Relaxed structures: Pmmn Ag3Sn(021) on Cm B4C(010)

2 cells of Ag3Sn(021) on 3 of B4C(010), with [100] along [102]; the film is strained by +2.9% and −1.1% in the plane and −0.9% along its normal. The learned potential PET-MAD placed the film on the substrate, for up to three pairs of terminations. DFT then relaxed up to 6 Å on each side of the interface, with the rest of the substrate held and the rest of the film rigid, and the same atoms of each slab alone.

The interface (60 Ag, 216 B, 54 C and 20 Sn atoms), relaxed in r2SCAN+rVV10:
350
Lattice="5.8719 7.6664 0 -9.252 7.6664 0 0 0 43.2" pbc="T T F"
B -2.037 4.873 7.033
B 3.004 4.873 7.033
B -5.673 5.702 7.026
B -0.632 5.702 7.026
B -1.206 12.539 7.033
B -4.843 13.369 7.026
B -0.633 4.168 7.56
B -7.071 6.408 7.569
B -2.03 6.408 7.569
B 3.011 6.408 7.569
B -4.844 11.834 7.56
B 0.198 11.834 7.56
B -1.742 1.477 8.087
B -5.953 9.144 8.087
B -0.911 9.144 8.087
B -2.145 3.764 8.336
B -4.579 5.272 8.346
B 0.462 5.272 8.346
B -5.524 6.823 8.321
B -0.483 6.823 8.321
B 4.559 6.823 8.321
B -6.356 11.43 8.336
B -1.315 11.43 8.336
B -3.748 12.939 8.346
C -2.768 2.388 8.44
C -2.983 5.303 8.366
C 2.059 5.303 8.366
C -4.944 8.226 8.448
C 0.098 8.226 8.448
C 5.139 8.226 8.448
C -6.978 10.055 8.44
C -1.937 10.055 8.44
C -2.152 12.969 8.366
B -0.576 4.009 9.282
B -7.111 6.585 9.279
B -2.07 6.585 9.279
B 2.971 6.585 9.279
B -4.787 11.676 9.282
B 0.254 11.676 9.282
B 0.041 1.019 9.696
B -4.17 8.686 9.696
B 0.872 8.686 9.696
B -7.719 9.574 9.704
B -2.678 9.574 9.704
B 2.364 9.574 9.704
B -2.081 4.847 9.785
B 2.96 4.847 9.785
B -5.606 5.761 9.769
B -0.565 5.761 9.769
B -1.251 12.513 9.785
B -4.776 13.427 9.769
B -7.729 7.865 10.246
B -2.688 7.865 10.246
B 2.353 7.865 10.246
B 0.037 2.723 10.254
B -4.174 10.389 10.254
B 0.867 10.389 10.254
B -0.004 0.007 11.143
B -3.47 2.926 11.139
B 1.571 2.926 11.139
C -2.786 4.381 11.146
C 2.255 4.381 11.146
C -4.94 6.261 11.139
C 0.101 6.261 11.139
B -4.214 7.674 11.143
B 0.827 7.674 11.143
B -6.71 9.08 11.145
B -1.669 9.08 11.145
B 3.372 9.08 11.145
B -2.64 10.593 11.139
C -1.956 12.048 11.146
C -4.11 13.927 11.139
C -0.86 1.499 11.151
B -3.866 5.317 11.189
B 1.175 5.317 11.189
C -5.071 9.165 11.151
C -0.029 9.165 11.151
B -3.036 12.984 11.189
B 0.03 2.734 12.043
B -4.181 10.4 12.043
B 0.861 10.4 12.043
B -7.722 7.855 12.051
B -2.681 7.855 12.051
B 2.361 7.855 12.051
B -2.067 4.849 12.502
B 2.975 4.849 12.502
B -5.611 5.756 12.516
B -0.569 5.756 12.516
B -1.236 12.516 12.502
B -4.78 13.422 12.516
B 0.039 1.016 12.579
B -4.172 8.682 12.579
B 0.869 8.682 12.579
B -7.716 9.589 12.565
B -2.675 9.589 12.565
B 2.366 9.589 12.565
B -0.575 4.022 13.03
B -7.117 6.567 13.038
B -2.075 6.567 13.038
B 2.966 6.567 13.038
B -4.786 11.688 13.03
B 0.255 11.688 13.03
B -1.782 1.486 13.938
C -2.846 2.435 13.938
B -2.106 3.832 13.938
B 2.936 3.832 13.938
B -4.614 5.252 13.938
C -2.961 5.339 13.938
B 0.427 5.252 13.938
C 2.08 5.339 13.938
B -5.578 6.772 13.938
B -0.537 6.772 13.938
B 4.504 6.772 13.938
C -4.904 8.223 13.938
C 0.137 8.223 13.938
C 5.179 8.223 13.938
B -5.993 9.153 13.938
B -0.952 9.153 13.938
C -7.056 10.101 13.938
C -2.015 10.101 13.938
B -1.275 11.498 13.938
B -3.784 12.918 13.938
C -2.131 13.005 13.938
B -0.575 4.022 14.847
B -7.117 6.567 14.839
B -2.075 6.567 14.839
B 2.966 6.567 14.839
B -4.786 11.688 14.847
B 0.255 11.688 14.847
B 0.039 1.016 15.298
B -4.172 8.682 15.298
B 0.869 8.682 15.298
B -7.716 9.589 15.312
B -2.675 9.589 15.312
B 2.366 9.589 15.312
B -2.067 4.849 15.375
B 2.975 4.849 15.375
B -5.611 5.756 15.361
B -0.569 5.756 15.361
B -1.236 12.516 15.375
B -4.78 13.422 15.361
B 0.03 2.734 15.834
B -7.722 7.855 15.826
B -2.681 7.855 15.826
B 2.361 7.855 15.826
B -4.181 10.4 15.834
B 0.861 10.4 15.834
C -0.856 1.506 16.734
B -3.473 2.938 16.734
B 1.568 2.938 16.734
C -2.799 4.39 16.734
C 2.243 4.39 16.734
B -3.888 5.319 16.734
B 1.154 5.319 16.734
C -4.951 6.268 16.734
C 0.09 6.268 16.734
B -4.211 7.665 16.734
B 0.83 7.665 16.734
B 5.871 7.665 16.734
B -6.72 9.085 16.734
B -1.678 9.085 16.734
B 3.363 9.085 16.734
C -5.067 9.172 16.734
C -0.025 9.172 16.734
B -2.642 10.605 16.734
C -1.968 12.056 16.734
B -3.057 12.986 16.734
C -4.12 13.935 16.734
B 0.03 2.734 17.634
B -7.722 7.855 17.643
B -2.681 7.855 17.643
B 2.361 7.855 17.643
B -4.181 10.4 17.634
B 0.861 10.4 17.634
B -2.067 4.849 18.094
B 2.975 4.849 18.094
B -5.611 5.756 18.107
B -0.569 5.756 18.107
B -1.236 12.516 18.094
B -4.78 13.422 18.107
B 0.039 1.016 18.171
B -4.172 8.682 18.171
B 0.869 8.682 18.171
B -7.716 9.589 18.157
B -2.675 9.589 18.157
B 2.366 9.589 18.157
B -0.575 4.022 18.621
B -7.117 6.567 18.63
B -2.075 6.567 18.63
B 2.966 6.567 18.63
B -4.786 11.688 18.621
B 0.255 11.688 18.621
B -1.756 1.48 19.533
C -2.834 2.416 19.535
B -2.102 3.822 19.517
B 2.933 3.833 19.537
B 0.437 5.249 19.523
B -4.61 5.257 19.521
C -2.96 5.34 19.517
C 2.082 5.341 19.525
B -5.58 6.774 19.535
B -0.535 6.769 19.527
B 4.501 6.769 19.544
C -4.896 8.223 19.54
C 0.137 8.221 19.519
C 5.201 8.213 19.549
B -5.988 9.153 19.532
B -0.949 9.154 19.504
C -2.02 10.094 19.534
B -1.278 11.499 19.52
B -3.782 12.918 19.532
C -2.132 13.01 19.524
C -7.062 10.091 19.552
B -0.569 4.019 20.416
B -2.06 6.563 20.437
B 2.961 6.557 20.447
B -4.785 11.693 20.422
B 0.258 11.7 20.405
B -7.107 6.57 20.453
B 0.041 0.992 20.929
B -2.067 4.854 20.92
B -5.595 5.745 20.946
B -0.536 5.737 20.936
B -4.183 8.66 20.916
B 0.853 8.681 20.877
B -7.712 9.582 20.948
B -2.693 9.592 20.904
B 2.368 9.579 20.911
B -1.245 12.524 20.935
B 2.983 4.846 20.979
B -4.766 13.416 20.978
B 0.024 2.732 21.419
B -4.19 10.414 21.408
B 0.867 10.421 21.375
B -7.719 7.839 21.505
B -2.686 7.832 21.471
B 2.324 7.841 21.454
C -0.068 9.219 22.245
C -0.882 1.485 22.327
B -3.456 2.971 22.334
C -2.747 4.402 22.281
C 2.249 4.383 22.279
C -4.957 6.194 22.345
C 0.109 6.204 22.307
B -1.701 9.134 22.298
C -5.08 9.177 22.324
B -2.627 10.657 22.313
C -1.923 12.072 22.28
C -4.08 13.905 22.315
B 1.586 2.981 22.368
B -4.258 7.625 22.399
B 5.835 7.643 22.412
B 0.722 7.668 22.351
B -6.728 9.105 22.39
B 3.329 9.088 22.366
B -3.815 5.348 22.463
B 1.347 5.441 22.592
B -3.027 12.987 22.56
B 0.832 10.444 23.141
B -0.005 2.722 23.192
B -4.182 10.407 23.187
B 2.228 7.948 23.267
B -2.704 7.974 23.305
B -7.77 7.949 23.369
Sn -1.064 4.819 23.675
B 0.717 8.792 23.696
B -2.673 9.648 23.726
B -0.019 1.065 23.81
B -4.222 8.759 23.752
B -7.724 9.64 23.804
B 2.296 9.631 23.777
Sn -0.316 12.381 23.807
Ag -4.97 12.364 23.929
Ag 2.196 6.227 24.738
Ag -1.343 2.519 25.24
Ag -2.817 6.476 25.241
Ag -5.443 7.254 25.162
Sn -0.921 8.448 25.249
Ag -2.101 13.924 25.259
Ag -3.883 3.893 25.482
Ag 4.703 7.408 25.468
Sn -5.412 10.014 25.482
Ag -2.167 11.024 25.548
Ag 1.433 3.474 25.734
Ag 2.295 8.857 25.991
Ag -0.399 5.507 26.171
Sn 3.002 5.608 27.299
Ag -4.578 5.712 27.432
Sn 0.065 1.603 27.509
Ag -6.891 7.507 27.636
Ag -3.991 11.306 27.609
Ag -2.166 3.666 27.699
Ag 0.691 7.512 27.741
Ag -1.646 9.389 27.734
Ag -1.348 12.339 27.979
Ag -3.595 14.084 28.128
Ag -4.293 8.458 28.287
Sn 0.982 10.457 28.263
Sn -1.976 6.496 28.409
Ag -6.529 10.299 28.382
Ag 0.526 4.524 28.506
Ag 3.359 8.386 28.488
Ag -1.126 2.697 30.098
Ag -3.407 4.585 30.119
Sn -5.739 6.528 30.109
Ag 1.809 6.53 30.098
Ag -8.035 8.427 30.121
Ag -0.471 8.419 30.119
Sn -2.803 10.361 30.109
Ag -5.099 12.26 30.121
Sn 1.529 3.622 30.976
Ag -0.8 5.562 30.965
Ag -3.083 7.453 30.985
Sn 4.465 7.455 30.976
Ag -5.426 9.391 30.963
Ag 2.136 9.395 30.965
Ag -0.147 11.286 30.985
Ag -2.49 13.224 30.963
Sn -2.266 3.638 32.699
Ag -4.559 5.546 32.684
Ag -6.939 7.527 32.742
Sn 0.67 7.471 32.699
Ag -1.623 9.379 32.684
Ag -4.003 11.36 32.742
Ag 0.069 1.685 32.758
Ag 3.005 5.518 32.758
Ag 0.323 4.612 33.528
Ag -1.915 6.484 33.487
Sn -4.237 8.409 33.503
Ag 3.259 8.445 33.528
Ag 1.021 10.317 33.487
Ag -6.596 10.364 33.453
Sn -1.301 12.242 33.503
Ag -3.66 14.198 33.453
Ag -1.15 2.688 35.317
Ag -3.406 4.607 35.294
Ag -5.705 6.485 35.289
Ag 1.786 6.521 35.317
Ag -0.47 8.44 35.294
Ag -2.77 10.318 35.289
Sn -8.073 8.461 35.496
Sn -5.137 12.294 35.496
Ag 1.48 3.662 35.895
Ag -3.077 7.449 35.924
Ag 4.416 7.495 35.895
Ag -5.421 9.396 35.92
Ag -0.141 11.282 35.924
Ag -2.485 13.23 35.92
Sn -0.822 5.563 36.215
Sn 2.114 9.396 36.215

The strained slab of Pmmn Ag3Sn(021) alone (60 Ag and 20 Sn atoms), relaxed in r2SCAN+rVV10:
80
Lattice="5.8719 7.6664 0 -9.252 7.6664 0 0 0 25.6" pbc="T T F"
Sn -3.301 4.573 7.176
Sn -0.365 8.406 7.176
Ag -1.054 2.699 7.419
Ag -5.619 6.499 7.415
Ag 1.882 6.532 7.419
Ag -7.966 8.421 7.409
Ag -2.683 10.332 7.415
Ag -5.03 12.254 7.409
Sn -5.305 9.357 7.86
Sn -2.37 13.19 7.86
Ag -3.009 7.48 7.994
Ag -0.073 11.313 7.994
Ag 1.601 3.634 8.056
Ag -0.724 5.546 8.093
Ag 4.537 7.467 8.056
Ag 2.212 9.379 8.093
Sn 0.111 1.729 9.805
Ag -4.473 5.536 9.784
Sn 3.046 5.562 9.805
Ag -1.537 9.369 9.784
Ag -2.217 3.652 9.874
Ag -6.79 7.444 9.879
Ag 0.719 7.485 9.874
Ag -3.854 11.277 9.879
Ag 0.441 4.581 10.65
Sn -1.888 6.509 10.637
Ag 3.377 8.414 10.65
Ag -4.22 8.464 10.577
Ag -6.445 10.28 10.583
Sn 1.048 10.342 10.637
Ag -1.284 12.297 10.577
Ag -3.509 14.113 10.583
Ag -1.066 2.69 12.357
Ag -3.347 4.578 12.378
Sn -5.678 6.521 12.368
Ag 1.87 6.523 12.357
Ag -7.974 8.42 12.38
Ag -0.411 8.412 12.378
Sn -2.742 10.354 12.368
Ag -5.038 12.253 12.38
Sn 1.589 3.615 13.235
Ag -0.74 5.555 13.225
Ag -3.023 7.446 13.244
Sn 4.525 7.448 13.235
Ag -5.365 9.384 13.222
Ag 2.196 9.388 13.225
Ag -0.087 11.279 13.244
Ag -2.429 13.217 13.222
Ag -4.499 5.539 14.943
Ag -1.563 9.372 14.943
Ag 0.13 1.678 15.017
Sn -2.206 3.631 14.958
Ag 3.066 5.511 15.017
Ag -6.878 7.52 15.001
Sn 0.73 7.464 14.958
Ag -3.942 11.353 15.001
Ag -1.855 6.477 15.746
Ag 1.081 10.31 15.746
Ag -6.536 10.357 15.712
Ag -3.6 14.191 15.712
Ag 0.384 4.605 15.787
Sn -4.177 8.402 15.762
Ag 3.32 8.438 15.787
Sn -1.241 12.235 15.762
Ag -5.645 6.478 17.548
Ag -2.709 10.311 17.548
Ag -1.09 2.681 17.576
Ag -3.345 4.6 17.553
Ag 1.846 6.514 17.576
Ag -0.409 8.433 17.553
Sn -8.012 8.454 17.755
Sn -5.076 12.287 17.755
Ag 1.54 3.655 18.154
Ag -3.017 7.442 18.183
Ag 4.476 7.488 18.154
Ag -5.361 9.389 18.179
Ag -0.081 11.275 18.183
Ag -2.425 13.223 18.179
Sn -0.761 5.556 18.474
Sn 2.175 9.389 18.474

The interface (60 Ag, 216 B, 54 C and 20 Sn atoms), relaxed in r2SCAN+rVV10:
350
Lattice="5.8719 7.6664 0 -9.252 7.6664 0 0 0 43.2" pbc="T T F"
B -7.317 7.822 6.908
B -2.276 7.822 6.908
B 2.765 7.822 6.908
B -7.606 9.332 7.157
B -2.565 9.332 7.157
B 2.476 9.332 7.157
B -8.779 8.185 7.537
B -3.738 8.185 7.537
B 1.303 8.185 7.537
B -7.136 6.344 7.65
B -2.094 6.344 7.65
B 2.947 6.344 7.65
B -6.206 8.88 8.002
B -1.165 8.88 8.002
B 3.876 8.88 8.002
C -2.809 2.494 8.302
C -7.019 10.16 8.302
C -1.978 10.16 8.302
B -5.606 6.657 8.447
B -0.565 6.657 8.447
B 4.476 6.657 8.447
C -4.936 8.132 8.394
C 0.105 8.132 8.394
C 5.146 8.132 8.394
B -2.14 3.897 8.458
B 2.901 3.897 8.458
C -2.992 5.29 8.454
C 2.05 5.29 8.454
B -1.31 11.564 8.458
C -2.161 12.957 8.454
B -4.647 5.214 8.567
B 0.394 5.214 8.567
B -3.816 12.881 8.567
B -0.61 4.025 9.331
B -4.821 11.692 9.331
B 0.221 11.692 9.331
B -7.118 6.535 9.403
B -2.076 6.535 9.403
B 2.965 6.535 9.403
B -7.689 9.62 9.741
B -2.647 9.62 9.741
B 2.394 9.62 9.741
B 0.013 1.012 9.751
B -4.198 8.679 9.751
B 0.843 8.679 9.751
B -2.079 4.85 9.91
B 2.963 4.85 9.91
B -5.651 5.741 9.918
B -0.61 5.741 9.918
B -1.248 12.517 9.91
B -4.821 13.407 9.918
B 0.015 2.73 10.273
B -7.719 7.871 10.289
B -2.677 7.871 10.289
B 2.364 7.871 10.289
B -4.195 10.397 10.273
B 0.846 10.397 10.273
B -0.006 0.014 11.198
C -0.86 1.492 11.178
B -3.472 2.927 11.194
B 1.569 2.927 11.194
C -2.809 4.367 11.237
C 2.232 4.367 11.237
B -3.884 5.31 11.238
B 1.157 5.31 11.238
C -4.933 6.282 11.227
C 0.108 6.282 11.227
B -4.217 7.68 11.198
B 0.825 7.68 11.198
B -6.708 9.09 11.178
B -1.667 9.089 11.178
B 3.374 9.089 11.178
C -5.071 9.159 11.178
C -0.03 9.159 11.178
B -2.641 10.593 11.194
C -1.978 12.034 11.237
B -3.053 12.977 11.238
C -4.103 13.948 11.227
B 0.03 2.734 12.097
B -7.722 7.855 12.105
B -2.681 7.855 12.105
B 2.361 7.855 12.105
B -4.181 10.4 12.097
B 0.861 10.4 12.097
B 0.039 1.016 12.633
B -2.067 4.849 12.556
B 2.975 4.849 12.556
B -5.611 5.756 12.57
B -0.569 5.756 12.57
B -4.172 8.682 12.633
B 0.869 8.682 12.633
B -7.716 9.589 12.619
B -2.675 9.589 12.619
B 2.366 9.589 12.619
B -1.236 12.516 12.556
B -4.78 13.422 12.57
B -0.575 4.022 13.084
B -7.117 6.567 13.092
B -2.075 6.567 13.092
B 2.966 6.567 13.092
B -4.786 11.688 13.084
B 0.255 11.688 13.084
B -1.782 1.486 13.992
C -2.846 2.435 13.992
B -2.106 3.832 13.992
B 2.936 3.832 13.992
B -4.614 5.252 13.992
C -2.961 5.339 13.992
B 0.427 5.252 13.992
C 2.08 5.339 13.992
B -5.578 6.772 13.992
B -0.537 6.772 13.992
B 4.504 6.772 13.992
C -4.904 8.223 13.992
C 0.137 8.223 13.992
C 5.179 8.223 13.992
B -5.993 9.153 13.992
B -0.952 9.153 13.992
C -7.056 10.101 13.992
C -2.015 10.101 13.992
B -1.275 11.498 13.992
B -3.784 12.918 13.992
C -2.131 13.005 13.992
B -0.575 4.022 14.901
B -7.117 6.567 14.892
B -2.075 6.567 14.892
B 2.966 6.567 14.892
B -4.786 11.688 14.901
B 0.255 11.688 14.901
B 0.039 1.016 15.352
B -2.067 4.849 15.429
B 2.975 4.849 15.429
B -5.611 5.756 15.415
B -0.569 5.756 15.415
B -4.172 8.682 15.352
B 0.869 8.682 15.352
B -7.716 9.589 15.365
B -2.675 9.589 15.365
B 2.366 9.589 15.365
B -1.236 12.516 15.429
B -4.78 13.422 15.415
B 0.03 2.734 15.888
B -7.722 7.855 15.879
B -2.681 7.855 15.879
B 2.361 7.855 15.879
B -4.181 10.4 15.888
B 0.861 10.4 15.888
C -0.856 1.506 16.788
B -3.473 2.938 16.788
B 1.568 2.938 16.788
C -2.799 4.39 16.788
C 2.243 4.39 16.788
B -3.888 5.319 16.788
B 1.154 5.319 16.788
C -4.951 6.268 16.788
C 0.09 6.268 16.788
B -4.211 7.665 16.788
B 0.83 7.665 16.788
B 5.871 7.665 16.788
B -6.72 9.085 16.788
B -1.678 9.085 16.788
B 3.363 9.085 16.788
C -5.067 9.172 16.788
C -0.025 9.172 16.788
B -2.642 10.605 16.788
C -1.968 12.056 16.788
B -3.057 12.986 16.788
C -4.12 13.935 16.788
B 0.03 2.734 17.688
B -7.722 7.855 17.697
B -2.681 7.855 17.697
B 2.361 7.855 17.697
B -4.181 10.4 17.688
B 0.861 10.4 17.688
B -2.067 4.849 18.147
B 2.975 4.849 18.147
B -1.236 12.516 18.147
B 0.039 1.016 18.224
B -5.611 5.756 18.161
B -0.569 5.756 18.161
B -4.172 8.682 18.224
B 0.869 8.682 18.224
B -7.716 9.589 18.21
B -2.675 9.589 18.21
B 2.366 9.589 18.21
B -4.78 13.422 18.161
B -0.575 4.022 18.675
B -7.117 6.567 18.684
B -2.075 6.567 18.684
B 2.966 6.567 18.684
B -4.786 11.688 18.675
B 0.255 11.688 18.675
C -4.937 8.207 19.532
C 5.16 8.213 19.541
C -7.039 10.136 19.55
C -1.99 10.123 19.545
C -2.852 2.434 19.595
B -2.117 3.839 19.602
B 2.941 3.855 19.59
B 0.422 5.25 19.603
B -4.61 5.259 19.599
C -2.969 5.337 19.596
C 2.079 5.34 19.606
B -5.58 6.761 19.583
B -0.545 6.759 19.592
B 4.5 6.769 19.59
C 0.126 8.208 19.564
B -6.024 9.139 19.556
B -0.961 9.143 19.564
B 4.08 9.149 19.566
B -1.27 11.518 19.589
B -3.777 12.928 19.596
C -2.129 13.012 19.598
B -0.599 4.034 20.51
B -7.113 6.575 20.5
B -2.098 6.559 20.493
B 2.96 6.554 20.508
B -4.779 11.711 20.493
B 0.255 11.707 20.496
B 0.061 1.025 20.841
B -4.177 8.687 20.832
B 0.852 8.679 20.903
B -7.734 9.604 20.867
B -2.693 9.566 20.851
B -5.585 5.789 21.047
B -0.581 5.753 21.028
B 2.362 9.543 20.958
B -1.26 12.532 21.042
B -4.743 13.437 21.039
B 2.974 4.844 21.061
B -2.124 4.862 21.06
B 0.044 2.712 21.395
B -7.726 7.891 21.409
B -2.729 7.858 21.407
B -4.164 10.375 21.363
B 0.846 10.376 21.419
B 2.29 7.832 21.46
B -6.741 9.092 22.244
B 0.044 0.061 22.284
C -0.833 1.454 22.282
B 1.556 2.86 22.349
B -4.244 7.757 22.295
B -1.758 9.035 22.255
B 3.402 9.087 22.34
C -5.087 9.158 22.28
B -2.657 10.497 22.293
C 2.252 4.327 22.424
C -2.874 4.384 22.438
C 0.1 6.24 22.424
B 0.703 7.695 22.359
C -0.122 9.081 22.405
B 2.358 10.558 22.367
C -1.953 11.96 22.423
C -3.987 13.964 22.442
C -4.935 6.377 22.477
B 1.121 5.225 22.687
B -4.099 5.154 22.916
B -3.157 12.786 22.868
B -4.141 10.206 23.095
B 0.615 10.359 23.142
B 0.055 2.482 23.153
B -0.725 11.888 23.302
B -1.874 4.43 23.617
B 3.158 4.619 23.703
B -0.476 5.455 23.705
B -5.558 5.661 23.688
Ag 2.79 7.173 23.704
B -4.693 13.257 23.687
B -4.546 11.572 23.993
B 0.688 11.782 24.05
B -0.45 3.747 24.154
Sn 2.432 9.689 24.665
Sn -1.609 6.929 25.15
Ag -3.815 8.736 25.177
Ag -3.223 14.526 25.328
Ag 0.964 4.959 25.439
Ag -6.196 10.626 25.363
Ag -0.942 12.633 25.547
Ag 0.344 2.092 25.869
Ag -4.19 5.906 25.922
Sn -6.52 7.845 25.88
Ag -1.963 3.94 26.014
Ag 3.456 5.974 26.075
Ag 1.017 7.726 26.094
Ag -1.179 9.731 26.071
Sn -3.407 11.555 26.143
Sn 4.82 7.913 27.689
Sn 1.887 3.954 27.849
Ag -0.476 5.892 27.83
Ag -2.759 7.837 27.767
Ag -5.004 9.667 27.785
Ag 2.492 9.707 27.75
Ag 0.233 11.573 27.838
Ag -2.096 13.583 27.887
Sn -3.069 4.889 28.523
Ag -5.384 6.848 28.524
Ag -0.762 3.023 28.564
Ag 2.23 6.829 28.6
Ag -7.634 8.713 28.588
Sn -0.07 8.74 28.621
Ag -4.703 12.581 28.58
Ag -2.428 10.674 28.706
Ag 0.671 4.951 30.326
Ag -1.61 6.839 30.347
Sn -3.941 8.782 30.337
Ag 3.607 8.784 30.326
Ag -6.237 10.681 30.348
Ag 1.326 10.673 30.347
Sn -1.005 12.615 30.337
Ag -3.301 14.514 30.348
Sn 0.39 2.043 31.203
Ag -1.939 3.983 31.193
Ag -4.222 5.874 31.213
Sn 3.326 5.876 31.203
Ag -6.564 7.812 31.191
Ag 0.997 7.816 31.193
Ag -1.286 9.707 31.213
Ag -3.628 11.645 31.191
Sn -0.469 5.892 32.927
Ag -2.762 7.8 32.912
Sn 2.467 9.725 32.927
Ag 0.174 11.633 32.912
Ag 1.867 3.939 32.986
Ag 4.803 7.772 32.986
Ag -5.141 9.781 32.97
Ag -2.206 13.614 32.97
Ag -3.054 4.905 33.714
Sn -5.376 6.829 33.73
Ag -0.118 8.738 33.714
Ag -7.735 8.785 33.68
Sn -2.44 10.663 33.73
Ag -4.799 12.618 33.68
Ag -0.815 3.033 33.756
Ag 2.121 6.866 33.756
Ag 0.647 4.942 35.545
Ag -1.608 6.861 35.522
Ag -3.908 8.739 35.516
Ag 3.583 8.775 35.545
Ag 1.328 10.694 35.522
Ag -0.972 12.572 35.516
Sn -6.275 10.715 35.723
Sn -3.34 14.548 35.723
Ag 0.341 2.083 36.122
Ag 3.277 5.916 36.122
Ag -6.56 7.817 36.148
Ag -3.624 11.65 36.148
Ag -4.216 5.87 36.152
Ag -1.28 9.703 36.152
Sn -1.96 3.984 36.443
Sn 0.975 7.817 36.443
